Relaxed structures from a DFT study of these cases:
- MoCl5 adsorbed on a full inhibitor layer of acetylacetone (enol) (bound by Hacac + OH* → C5H7O2* + H2O; 3.0 per nm²) on hydroxylated monoclinic ZrO2(-111), with 4.5 bridging OH per nm²
- the reaction MoCl5 → MoCl4* + Cl* at a full inhibitor layer of acetylacetone (enol) (bound by Hacac + OH* → C5H7O2* + H2O; 3.0 per nm²) on hydroxylated monoclinic ZrO2(-111), with 4.5 bridging OH per nm²
- the reaction O-H* + MoCl5 → O-MoCl4* + HCl at a full inhibitor layer of acetylacetone (enol) (bound by Hacac + OH* → C5H7O2* + H2O; 3.0 per nm²) on hydroxylated monoclinic ZrO2(-111), with 4.5 bridging OH per nm²
- MoCl5 adsorbed on a full inhibitor layer of acetylacetone (enol) (bound by Hacac + OH* → C5H7O2* + H2O; 3.0 per nm²), less one molecule per cell, on hydroxylated monoclinic ZrO2(-111), with 4.5 bridging OH per nm²
- the reaction MoCl5 → MoCl4* + Cl* at a full inhibitor layer of acetylacetone (enol) (bound by Hacac + OH* → C5H7O2* + H2O; 3.0 per nm²), less one molecule per cell, on hydroxylated monoclinic ZrO2(-111), with 4.5 bridging OH per nm²
- the reaction O-H* + MoCl5 → O-MoCl4* + HCl at a full inhibitor layer of acetylacetone (enol) (bound by Hacac + OH* → C5H7O2* + H2O; 3.0 per nm²), less one molecule per cell, on hydroxylated monoclinic ZrO2(-111), with 4.5 bridging OH per nm²
- the reaction [C5H7O2]* + MoCl5 → Cl* + [C5H7O2]MoCl4* at a full inhibitor layer of acetylacetone (enol) (bound by Hacac + OH* → C5H7O2* + H2O; 3.0 per nm²), less one molecule per cell, on hydroxylated monoclinic ZrO2(-111), with 4.5 bridging OH per nm²

They can include metastable forms and reference structures, such as a clean host or a free molecule. Learned potentials proposed many of the starting structures, and made any amorphous part.

A slab (C15Cl5H30MoO81Zr36, net moment 1 μB), relaxed in r2SCAN+rVV10 with the first 45 atoms held:
168
Lattice="11.9703 0 0 -4.9808 11.1149 0 0 0 30" pbc="T T F"
H 0.136 2.003 6.001
H 6.455 5.707 6.001
H 0.808 9.414 6
H 7.439 2.711 6.131
H 1.79 6.416 6.131
H -3.862 10.115 6.135
O -0.314 2.757 6.399
O 6.005 6.461 6.4
O 0.357 10.167 6.4
O 7.946 3.331 6.665
O 2.297 7.037 6.664
O -3.355 10.739 6.665
O 10.665 0.424 7.316
O 5.014 4.129 7.315
O -0.636 7.834 7.316
O 4.149 0.677 7.63
O 8.146 0.699 7.563
Zr 9.684 2.355 7.648
O -1.501 4.382 7.631
O 2.496 4.404 7.561
Zr 4.033 6.059 7.648
O -3.155 8.109 7.562
O 4.819 8.087 7.63
Zr -1.617 9.764 7.648
Zr 3.741 2.632 8.046
Zr -1.91 6.337 8.046
Zr 4.411 10.042 8.046
Zr 6.226 0.108 8.101
Zr 0.575 3.813 8.1
Zr 6.894 7.518 8.101
O 1.751 2.014 8.175
O 8.07 5.719 8.178
O 2.42 9.424 8.178
Zr 0.501 0.4 8.405
Zr 6.821 4.106 8.405
Zr 1.17 7.811 8.405
O 5.89 2.14 8.743
O 0.24 5.845 8.743
O 6.559 9.55 8.743
O -0.659 2.231 9.026
O 5.661 5.936 9.027
O 0.01 9.641 9.027
O 8.57 3.07 9.241
O 2.919 6.775 9.241
O -2.731 10.48 9.241
O 3.807 3.02 9.976
O -1.844 6.728 9.978
O 4.474 10.43 9.977
O 6.679 0.193 10.314
O 1.028 3.899 10.312
O 7.348 7.602 10.314
O 0.241 0.316 10.546
O 6.564 4.023 10.547
O 0.912 7.73 10.547
Zr 5.559 2.036 10.839
Zr -0.093 5.743 10.841
Zr 6.229 9.445 10.842
O 4.246 0.462 11.016
O -1.405 4.17 11.008
O 4.915 7.874 11.014
Zr -0.281 2.341 11.186
Zr 6.04 6.048 11.198
Zr 0.39 9.753 11.195
Zr 8.628 3.566 11.261
Zr 2.977 7.272 11.265
Zr -2.673 10.968 11.263
O 9.745 1.733 11.44
O 4.094 5.437 11.439
O -1.552 9.14 11.443
Zr 2.778 3.861 11.55
Zr 8.428 0.153 11.554
Zr -2.874 7.564 11.557
O 1.795 1.871 11.858
O 8.116 5.58 11.869
O 2.46 9.286 11.873
O 7.306 1.997 12.085
O 1.656 5.703 12.084
O -3.995 9.403 12.083
O 4.52 2.878 12.417
O -1.131 6.583 12.425
O 5.189 10.292 12.42
O -0.211 2.856 13.207
O 6.111 6.556 13.218
O 0.463 10.271 13.224
O 9.005 3.656 13.455
O 3.351 7.36 13.452
O -2.303 11.053 13.457
O 2.463 3.773 13.642
O 8.114 0.074 13.65
O -3.186 7.48 13.655
Zr 1.548 1.769 13.997
Zr 7.864 5.483 14.016
Zr 2.21 9.184 14.023
O 0.223 0.194 14.096
O 6.544 3.903 14.084
O 0.895 7.604 14.096
Zr 7.72 2.077 14.231
Zr 2.077 5.778 14.234
Zr -3.584 9.483 14.25
Zr 4.576 3.315 14.355
Zr -1.073 7.026 14.363
Zr 5.242 10.727 14.359
O 5.838 1.541 14.813
O 0.188 5.237 14.8
O 6.488 8.939 14.783
O 9.757 1.57 14.939
Zr -1.287 3.593 14.851
O 4.118 5.257 14.921
Zr 5.015 7.299 14.874
O -1.535 8.975 14.932
Zr -0.625 10.998 14.869
O 3.331 1.785 15.08
O -2.31 5.5 15.103
O 3.998 9.213 15.096
O 0.488 2.534 15.653
O 6.8 6.244 15.681
O 1.132 9.947 15.692
O 8.256 3.252 16.067
O 2.652 6.929 16.052
O -3.113 10.555 16.114
H 0.816 2.82 16.509
H 7.109 6.598 16.518
H 1.453 10.222 16.554
H 11.389 0.635 16.8
H 5.895 4.385 16.813
H 0.193 7.937 16.904
O 4.346 0.234 17.101
H 5.93 2.628 17.117
O -1.204 3.8 17.1
H 0.396 6.175 17.073
O 5.128 7.611 17.09
H 6.546 9.996 17.115
C 7.813 3.619 17.2
C 2.194 7.329 17.179
C -3.591 11.097 17.165
C 6.338 3.593 17.432
C 0.734 7.147 17.444
C 6.905 10.985 17.414
C 3.613 0.725 18.004
C 2.204 0.662 18.065
C 10.09 4.005 18.141
Cl -2.555 7.307 18.145
C 3.01 7.913 18.139
C 4.413 7.988 18.063
C 8.679 4.015 18.227
H 11.632 0.061 18.456
H 6.087 3.788 18.473
H 0.502 7.256 18.5
H 1.734 1.092 18.939
H 4.168 2.52 18.998
C 4.293 1.442 19.14
H 2.544 8.236 19.061
H 6.207 8.525 19.099
H 5.355 1.21 19.157
H 8.243 4.248 19.188
H -0.344 4.991 19.248
C 5.135 8.525 19.269
C -1.096 4.215 19.405
H 4.797 9.541 19.487
H -0.555 3.292 19.632
Cl -0.657 9.341 19.897
H 3.84 1.183 20.096
H 4.918 7.917 20.149
H -1.725 4.473 20.254
Mo -2.472 7.942 20.279
Cl 7.748 6.484 20.805
Cl -3.704 9.683 20.972
Cl -1.214 6.894 21.825

A slab (C15H30O81Zr36), relaxed in r2SCAN+rVV10 with the first 45 atoms held:
162
Lattice="11.9703 0 0 -4.9808 11.1149 0 0 0 27.5" pbc="T T F"
H 0.136 2.003 6.001
H 6.455 5.707 6.001
H 0.808 9.414 6
H 7.439 2.711 6.131
H 1.79 6.416 6.131
H -3.862 10.115 6.135
O -0.314 2.757 6.399
O 6.005 6.461 6.4
O 0.357 10.167 6.4
O 7.946 3.331 6.665
O 2.297 7.037 6.664
O -3.355 10.739 6.665
O 10.665 0.424 7.316
O 5.014 4.129 7.315
O -0.636 7.834 7.316
O 4.149 0.677 7.63
O 8.146 0.699 7.563
Zr 9.684 2.355 7.648
O -1.501 4.382 7.631
O 2.496 4.404 7.561
Zr 4.033 6.059 7.648
O -3.155 8.109 7.562
O 4.819 8.087 7.63
Zr -1.617 9.764 7.647
Zr 3.741 2.632 8.046
Zr -1.91 6.337 8.046
Zr 4.411 10.042 8.046
Zr 6.226 0.108 8.101
Zr 0.575 3.813 8.1
Zr 6.894 7.518 8.101
O 1.751 2.014 8.175
O 8.07 5.719 8.178
O 2.42 9.424 8.178
Zr 0.501 0.4 8.405
Zr 6.821 4.106 8.405
Zr 1.17 7.811 8.405
O 5.89 2.14 8.743
O 0.24 5.845 8.743
O 6.559 9.55 8.743
O -0.659 2.231 9.026
O 5.661 5.936 9.027
O 0.01 9.641 9.027
O 8.57 3.07 9.241
O 2.919 6.775 9.241
O -2.731 10.48 9.241
O 3.806 3.024 9.976
O -1.844 6.728 9.977
O 4.477 10.433 9.977
O 6.679 0.193 10.313
O 1.028 3.899 10.313
O 7.349 7.603 10.313
O 0.243 0.318 10.547
O 6.563 4.024 10.547
O 0.912 7.728 10.547
Zr 5.558 2.037 10.841
Zr -0.092 5.742 10.841
Zr 6.229 9.446 10.842
O 4.245 0.464 11.01
O -1.405 4.169 11.011
O 4.915 7.874 11.011
Zr -0.28 2.343 11.193
Zr 6.041 6.048 11.193
Zr 0.39 9.752 11.191
Zr 8.628 3.564 11.263
Zr 2.977 7.268 11.263
Zr -2.673 10.973 11.263
O 9.747 1.733 11.441
O 4.097 5.437 11.441
O -1.554 9.142 11.441
Zr 8.428 0.156 11.553
Zr 2.777 3.861 11.554
Zr -2.873 7.565 11.555
O 1.795 1.875 11.864
O 8.115 5.58 11.867
O 2.465 9.284 11.864
O 7.306 1.997 12.083
O 1.655 5.701 12.085
O -3.995 9.405 12.086
O 4.516 2.877 12.42
O -1.133 6.583 12.422
O 5.188 10.288 12.421
O -0.207 2.859 13.215
O 6.114 6.567 13.215
O 0.463 10.271 13.213
O 9.004 3.652 13.456
O 3.352 7.356 13.454
O -2.298 11.061 13.454
O 8.115 0.073 13.649
O 2.465 3.779 13.65
O -3.186 7.483 13.653
Zr 1.548 1.774 14.007
Zr 7.868 5.478 14.011
Zr 2.218 9.184 14.007
O 0.223 0.198 14.086
O 6.541 3.905 14.077
O 0.893 7.608 14.087
Zr 7.722 2.078 14.238
Zr 2.072 5.783 14.244
Zr -3.578 9.488 14.245
Zr 4.575 3.322 14.357
Zr -1.076 7.025 14.36
Zr 5.245 10.731 14.358
O 5.834 1.539 14.804
O 0.181 5.242 14.808
O 6.502 8.946 14.806
O 9.763 1.565 14.933
Zr -1.291 3.594 14.865
O 4.115 5.271 14.93
Zr 5.029 7.298 14.859
O -1.534 8.976 14.931
Zr -0.621 11.004 14.858
O 3.337 1.792 15.09
O -2.315 5.498 15.097
O 4.004 9.203 15.091
O 0.488 2.541 15.667
O 6.799 6.238 15.675
O 1.154 9.951 15.668
O 8.221 3.215 16.079
O 2.58 6.91 16.088
O -3.072 10.616 16.089
H 0.814 2.854 16.513
H 7.138 6.577 16.507
H 1.489 10.271 16.508
H 11.469 0.655 16.814
H 5.826 4.351 16.828
H 0.17 8.068 16.79
O 4.416 0.156 17.096
H 5.912 2.592 17.109
O -1.243 3.817 17.102
H 0.277 6.321 17.134
O 5.083 7.573 17.097
H 6.599 10.02 17.138
C 7.774 3.637 17.195
C 2.128 7.386 17.181
C -3.521 11.086 17.187
C 6.296 3.564 17.434
C 0.65 7.309 17.422
C 6.973 11.004 17.435
C 2.304 0.541 18.137
C 3.709 0.555 18.062
C 10.027 4.144 18.102
C 2.968 7.96 18.132
C 4.374 7.978 18.059
C 8.624 4.141 18.18
H 11.701 0.088 18.475
H 6.039 3.74 18.477
H 0.391 7.525 18.458
H 2.517 8.332 19.043
H 1.856 0.908 19.051
H 5.525 0.988 19.12
H 8.176 4.454 19.113
H -0.652 5.482 19.143
H 6.183 8.369 19.145
C 4.451 1.063 19.277
C -1.167 4.539 19.333
C 5.111 8.508 19.267
H 4.901 9.573 19.389
H 4.186 2.105 19.47
H -0.397 3.789 19.522
H 4.169 0.49 20.163
H -1.798 4.65 20.212
H 4.774 8.007 20.177

A slab (C15Cl5H30MoO81Zr36, net moment 1 μB), relaxed in r2SCAN+rVV10 with the first 45 atoms held:
168
Lattice="11.9703 0 0 -4.9808 11.1149 0 0 0 30" pbc="T T F"
H 0.136 2.003 6.001
H 6.455 5.707 6.001
H 0.808 9.414 6
H 7.439 2.711 6.131
H 1.79 6.416 6.131
H -3.862 10.115 6.135
O -0.314 2.757 6.399
O 6.005 6.461 6.4
O 0.357 10.167 6.4
O 7.946 3.331 6.665
O 2.297 7.037 6.664
O -3.355 10.739 6.665
O 10.665 0.424 7.316
O 5.014 4.129 7.315
O -0.636 7.834 7.316
O 4.149 0.677 7.63
O 8.146 0.699 7.563
Zr 9.684 2.355 7.648
O -1.501 4.382 7.631
O 2.496 4.404 7.561
Zr 4.033 6.059 7.648
O -3.155 8.109 7.562
O 4.819 8.087 7.63
Zr -1.617 9.764 7.648
Zr 3.741 2.632 8.046
Zr -1.91 6.337 8.046
Zr 4.411 10.042 8.046
Zr 6.226 0.108 8.101
Zr 0.575 3.813 8.1
Zr 6.894 7.518 8.101
O 1.751 2.014 8.175
O 8.07 5.719 8.178
O 2.42 9.424 8.178
Zr 0.501 0.4 8.405
Zr 6.821 4.106 8.405
Zr 1.17 7.811 8.405
O 5.89 2.14 8.743
O 0.24 5.845 8.743
O 6.559 9.55 8.743
O -0.659 2.231 9.026
O 5.661 5.936 9.027
O 0.01 9.641 9.027
O 8.57 3.07 9.241
O 2.919 6.775 9.241
O -2.731 10.48 9.241
O 3.796 3.031 9.978
O -1.853 6.703 9.987
O 4.481 10.453 9.981
O 6.672 0.192 10.309
O 1.031 3.891 10.321
O 7.353 7.595 10.31
O 0.249 0.328 10.539
O 6.561 4.026 10.544
O 0.916 7.719 10.545
Zr -0.09 5.736 10.843
Zr 5.542 2.044 10.884
Zr 6.223 9.452 10.852
O 4.235 0.455 11.025
O 4.917 7.888 11.009
O -1.395 4.162 11.073
Zr -0.269 2.346 11.16
Zr 6.055 6.043 11.188
Zr 2.984 7.277 11.242
Zr 0.402 9.746 11.153
Zr 8.599 3.543 11.262
Zr -2.674 10.935 11.25
O 9.77 1.748 11.446
O 4.098 5.457 11.442
O -1.562 9.119 11.413
Zr 8.424 0.184 11.569
Zr 2.826 3.852 11.587
Zr -2.891 7.557 11.571
O 2.49 9.3 11.833
O 1.788 1.857 11.886
O 8.13 5.556 11.888
O 7.31 1.989 12.07
O 1.661 5.691 12.1
O -4.013 9.405 12.084
O 4.495 2.887 12.441
O -1.116 6.587 12.438
O 5.235 10.355 12.45
O 0.471 10.204 13.148
O 6.159 6.591 13.168
O -0.159 2.855 13.285
O 3.346 7.417 13.432
O -2.348 11.004 13.443
O 8.938 3.605 13.468
O 8.151 0.098 13.669
O 2.458 3.764 13.725
O -3.202 7.493 13.678
Zr 1.621 1.723 13.976
Zr 2.201 9.191 13.98
O 6.509 3.874 14.06
Zr 7.813 5.453 14.051
O 0.891 7.567 14.118
Zr 2.194 5.81 14.214
O 0.26 0.244 14.349
Zr -3.586 9.487 14.323
Zr 7.648 2.041 14.435
Zr -1.106 7.094 14.351
Zr 5.233 10.727 14.4
Zr 4.56 3.343 14.518
O 5.758 1.47 14.603
Zr -1.427 3.523 14.679
O 4.145 5.4 14.726
O 6.43 8.933 14.67
Zr 5.056 7.356 14.802
Zr -0.568 10.993 14.782
O 0.234 5.084 14.933
O -1.531 8.989 14.895
O 9.867 1.645 14.992
O 3.337 1.691 15.01
O -2.263 5.496 15.01
O 3.975 9.212 15.11
O 1.174 9.943 15.642
O 6.747 6.248 15.678
H 0.292 5.171 15.895
O 8.05 3.514 16.079
H 1.749 10.608 16.086
O 1.145 2.422 16.194
O 2.199 6.543 16.18
O 7.722 0.824 16.305
H 6.363 5.592 16.284
O -3.478 9.99 16.37
H 0.027 8.165 16.727
O -0.92 11.009 16.867
Cl 4.903 3.589 17.018
O 4.73 7.252 17.011
H -0.244 6.461 17.241
C 1.802 7.15 17.234
H 7.398 7.73 17.291
C 8.027 3.471 17.366
Cl -1.111 3.899 17.387
C 0.334 7.372 17.42
C 8.007 1.028 17.532
H 8.469 5.559 17.515
C -3.279 9.411 17.498
Mo 0.882 2.608 17.867
C 7.581 8.551 17.991
H 6.664 9.143 18.004
H 2.684 10.092 18.021
C -1.066 10.427 17.973
C 8.071 2.292 18.103
C 7.986 4.776 18.097
C 4.098 7.41 18.087
H 4.344 10.619 18.12
H 6.934 5.041 18.239
C 2.7 7.557 18.2
C -2.146 9.583 18.279
C 3.315 10.92 18.339
H 0.093 7.703 18.427
Cl 11.458 0.977 18.67
H 5.401 0.538 18.869
Cl 1.543 4.566 18.873
H 0.781 9.921 18.867
H 7.776 8.155 18.986
C -0.011 10.662 19.011
Cl 2.576 1.668 19.065
H 8.448 4.689 19.079
H 8.2 2.369 19.173
H 2.307 7.867 19.159
H 5.808 6.903 19.264
H -2.151 9.124 19.258
C 4.881 7.46 19.373
H 3.228 11.09 19.411
H 5.134 8.495 19.619
H -0.4 10.556 20.023
H 4.296 7.053 20.197

A slab (C15Cl5H30MoO81Zr36, net moment 1 μB), relaxed in r2SCAN+rVV10 with the first 45 atoms held:
168
Lattice="11.9703 0 0 -4.9808 11.1149 0 0 0 30" pbc="T T F"
H 0.136 2.003 6.001
H 6.455 5.707 6.001
H 0.808 9.414 6
H 7.439 2.711 6.131
H 1.79 6.416 6.131
H -3.862 10.115 6.135
O -0.314 2.757 6.399
O 6.005 6.461 6.4
O 0.357 10.167 6.4
O 7.946 3.331 6.665
O 2.297 7.037 6.664
O -3.355 10.739 6.665
O 10.665 0.424 7.316
O 5.014 4.129 7.315
O -0.636 7.834 7.316
O 4.149 0.677 7.63
O 8.146 0.699 7.563
Zr 9.684 2.355 7.648
O -1.501 4.382 7.631
O 2.496 4.404 7.561
Zr 4.033 6.059 7.648
O -3.155 8.109 7.562
O 4.819 8.087 7.63
Zr -1.617 9.764 7.648
Zr 3.741 2.632 8.046
Zr -1.91 6.337 8.046
Zr 4.411 10.042 8.046
Zr 6.226 0.108 8.101
Zr 0.575 3.813 8.1
Zr 6.894 7.518 8.101
O 1.751 2.014 8.175
O 8.07 5.719 8.178
O 2.42 9.424 8.178
Zr 0.501 0.4 8.405
Zr 6.821 4.106 8.405
Zr 1.17 7.811 8.405
O 5.89 2.14 8.743
O 0.24 5.845 8.743
O 6.559 9.55 8.743
O -0.659 2.231 9.026
O 5.661 5.936 9.027
O 0.01 9.641 9.027
O 8.57 3.07 9.241
O 2.919 6.775 9.241
O -2.731 10.48 9.241
O 3.796 3.031 9.978
O -1.853 6.703 9.986
O 4.48 10.452 9.981
O 6.672 0.192 10.309
O 1.03 3.89 10.321
O 7.353 7.595 10.31
O 0.249 0.328 10.539
O 6.561 4.026 10.544
O 0.916 7.719 10.544
Zr -0.09 5.736 10.844
Zr 5.542 2.043 10.884
Zr 6.223 9.452 10.852
O 4.235 0.455 11.026
O 4.917 7.888 11.01
O -1.395 4.162 11.073
Zr -0.269 2.345 11.161
Zr 6.055 6.042 11.188
Zr 2.983 7.277 11.242
Zr 0.403 9.746 11.152
Zr 8.599 3.543 11.262
Zr -2.674 10.935 11.251
O 9.769 1.748 11.446
O 4.097 5.458 11.442
O -1.563 9.119 11.413
Zr 8.424 0.184 11.57
Zr 2.826 3.852 11.588
Zr -2.892 7.557 11.572
O 2.49 9.3 11.833
O 1.787 1.857 11.886
O 8.13 5.557 11.888
O 7.31 1.989 12.07
O 1.661 5.691 12.099
O -4.013 9.404 12.084
O 4.496 2.889 12.44
O -1.116 6.587 12.438
O 5.236 10.357 12.449
O 0.471 10.203 13.147
O 6.158 6.589 13.167
O -0.161 2.853 13.285
O 3.345 7.417 13.432
O -2.351 11.003 13.443
O 8.938 3.605 13.468
O 8.151 0.097 13.668
O 2.457 3.764 13.724
O -3.204 7.492 13.677
Zr 1.62 1.723 13.977
Zr 2.2 9.191 13.981
O 6.51 3.874 14.06
Zr 7.813 5.453 14.051
O 0.891 7.568 14.119
Zr 2.193 5.809 14.214
Zr -3.588 9.485 14.326
O 0.261 0.243 14.355
Zr 7.649 2.04 14.436
Zr -1.107 7.095 14.351
Zr 5.232 10.726 14.401
Zr 4.56 3.344 14.517
O 5.759 1.469 14.603
Zr -1.428 3.523 14.68
O 4.144 5.4 14.726
O 6.426 8.931 14.662
Zr 5.056 7.355 14.801
Zr -0.568 10.994 14.779
O 0.232 5.083 14.93
O -1.533 8.989 14.895
O 9.866 1.644 14.991
O 3.339 1.693 15.004
O -2.263 5.496 15.011
O 3.974 9.211 15.112
O 1.172 9.945 15.643
O 6.748 6.249 15.677
H 0.292 5.169 15.892
O 8.054 3.512 16.078
H 1.748 10.608 16.086
O 1.153 2.418 16.202
O 2.195 6.537 16.18
O 7.724 0.822 16.304
H 6.365 5.595 16.285
O -3.496 9.966 16.377
H 0.021 8.158 16.724
O -0.947 11.006 16.854
Cl 4.906 3.589 17.016
O 4.727 7.243 17.009
H -0.246 6.454 17.243
C 1.799 7.147 17.233
H 7.367 7.735 17.319
C 8.032 3.468 17.365
Cl -1.103 3.899 17.386
C 0.331 7.367 17.419
C 8.013 1.025 17.53
H 8.474 5.556 17.515
C -3.29 9.402 17.511
Mo 0.893 2.61 17.876
C 7.573 8.547 18.022
H 2.729 10.076 17.998
C -1.074 10.42 17.961
C 8.076 2.288 18.102
C 7.992 4.773 18.097
C 4.095 7.398 18.086
H 6.663 9.149 18.062
H 4.373 10.645 18.139
H 6.94 5.037 18.242
C 2.697 7.555 18.198
C -2.152 9.581 18.282
C 3.331 10.917 18.334
H 0.089 7.701 18.426
Cl 11.469 0.986 18.692
H 0.808 9.934 18.779
H 5.388 0.538 18.854
Cl 1.544 4.568 18.89
H 7.786 8.143 19.009
C 0.004 10.648 18.976
Cl 2.593 1.671 19.069
H 8.457 4.684 19.077
H 8.207 2.364 19.171
H 5.822 6.91 19.249
H 2.305 7.865 19.158
H -2.147 9.126 19.264
C 4.873 7.424 19.374
H 3.217 11.078 19.406
H 5.079 8.458 19.668
H -0.35 10.499 19.995
H 4.301 6.959 20.176

A slab (C15H30O81Zr36), relaxed in r2SCAN+rVV10 with the first 45 atoms held:
162
Lattice="11.9703 0 0 -4.9808 11.1149 0 0 0 27.5" pbc="T T F"
H 0.136 2.003 6.001
H 6.455 5.707 6.001
H 0.808 9.414 6
H 7.439 2.711 6.131
H 1.79 6.416 6.131
H -3.862 10.115 6.135
O -0.314 2.757 6.399
O 6.005 6.461 6.4
O 0.357 10.167 6.4
O 7.946 3.331 6.665
O 2.297 7.037 6.664
O -3.355 10.739 6.665
O 10.665 0.424 7.316
O 5.014 4.129 7.315
O -0.636 7.834 7.316
O 4.149 0.677 7.63
O 8.146 0.699 7.563
Zr 9.684 2.355 7.648
O -1.501 4.382 7.631
O 2.496 4.404 7.561
Zr 4.033 6.059 7.648
O -3.155 8.109 7.562
O 4.819 8.087 7.63
Zr -1.617 9.764 7.647
Zr 3.741 2.632 8.046
Zr -1.91 6.337 8.046
Zr 4.411 10.042 8.046
Zr 6.226 0.108 8.101
Zr 0.575 3.813 8.1
Zr 6.894 7.518 8.101
O 1.751 2.014 8.175
O 8.07 5.719 8.178
O 2.42 9.424 8.178
Zr 0.501 0.4 8.405
Zr 6.821 4.106 8.405
Zr 1.17 7.811 8.405
O 5.89 2.14 8.743
O 0.24 5.845 8.743
O 6.559 9.55 8.743
O -0.659 2.231 9.026
O 5.661 5.936 9.027
O 0.01 9.641 9.027
O 8.57 3.07 9.241
O 2.919 6.775 9.241
O -2.731 10.48 9.241
O 3.805 3.012 9.981
O -1.85 6.714 9.978
O 4.47 10.433 9.98
O 6.679 0.193 10.314
O 1.027 3.897 10.307
O 7.346 7.597 10.316
O 0.243 0.316 10.542
O 6.564 4.02 10.544
O 0.912 7.725 10.545
Zr 5.565 2.034 10.849
Zr -0.095 5.736 10.84
Zr 6.221 9.448 10.844
O 4.25 0.467 11.04
O -1.409 4.164 11.03
O 4.919 7.874 11.028
Zr -0.274 2.334 11.167
Zr 6.042 6.042 11.187
Zr 0.393 9.746 11.192
Zr 8.622 3.544 11.271
Zr 2.976 7.268 11.259
Zr -2.67 10.964 11.257
O 9.748 1.729 11.435
O 4.092 5.445 11.421
O -1.561 9.135 11.425
Zr 8.422 0.163 11.567
Zr 2.784 3.865 11.554
Zr -2.876 7.561 11.555
O 1.81 1.867 11.852
O 8.107 5.555 11.885
O 2.471 9.283 11.865
O 7.301 1.995 12.102
O 1.659 5.697 12.079
O -4 9.409 12.083
O 4.564 2.947 12.427
O -1.13 6.586 12.415
O 5.188 10.303 12.424
O -0.189 2.849 13.178
O 6.1 6.504 13.225
O 0.45 10.21 13.205
O 8.953 3.615 13.501
O 3.354 7.358 13.464
O -2.309 11.052 13.461
O 2.459 3.767 13.645
O -3.201 7.477 13.636
O 8.11 0.062 13.673
Zr 1.545 1.762 13.991
Zr 7.851 5.464 14.033
Zr 2.204 9.168 14.009
O 0.221 0.201 14.124
O 0.896 7.581 14.083
Zr 2.086 5.774 14.241
Zr -3.588 9.47 14.245
Zr 7.721 2.037 14.347
Zr 4.572 3.295 14.378
O 6.592 3.853 14.394
Zr -1.081 7.029 14.352
Zr 5.235 10.725 14.365
O 5.748 1.459 14.652
O 6.463 8.94 14.748
Zr -1.24 3.614 14.787
O 0.189 5.219 14.801
Zr -0.629 11.002 14.845
O 9.793 1.582 14.926
O 4.107 5.267 14.929
Zr 5.03 7.299 14.865
O -1.556 8.956 14.917
O -2.311 5.488 15.043
O 3.299 1.802 15.11
O 3.982 9.199 15.126
O 0.497 2.546 15.692
O 6.84 6.341 15.665
O 1.102 9.902 15.661
O 2.478 6.819 16.132
O -3.129 10.519 16.131
H 1.023 3.035 16.331
O 7.825 2.287 16.515
H 1.424 10.135 16.532
H 6.924 6.208 16.61
H 11.402 0.623 16.828
O -1.67 3.745 16.9
H 0.071 7.998 16.872
O 4.329 0.171 17.07
H 0.165 6.24 17.143
O 4.98 7.496 17.1
H 6.538 9.979 17.133
C 2.028 7.288 17.224
C -3.591 11.06 17.183
H 3.113 10.75 17.422
C 6.907 10.963 17.438
C 0.55 7.21 17.472
C 8.249 1.734 17.573
H 6.543 0.453 17.734
C 7.604 0.442 17.986
C 3.615 0.716 17.964
C 10.259 3.155 18.014
C 2.219 0.635 18.072
C 4.281 7.903 18.069
C 2.877 7.865 18.168
C 9.296 2.209 18.377
H 11.634 0.042 18.48
H 0.347 3.212 18.545
H 0.294 7.384 18.517
H 5.028 2.204 18.553
H 1.756 1.095 18.935
H 7.74 0.229 19.046
C 4.361 1.48 19.029
C -0.614 3.494 18.987
H -0.591 4.575 19.139
H 2.437 8.237 19.085
H 6.104 8.345 19.112
H 9.435 1.715 19.33
C 5.032 8.463 19.256
H 4.802 9.526 19.369
H 4.992 0.79 19.595
H 3.693 1.995 19.717
H -0.726 2.992 19.947
H 4.724 7.966 20.178
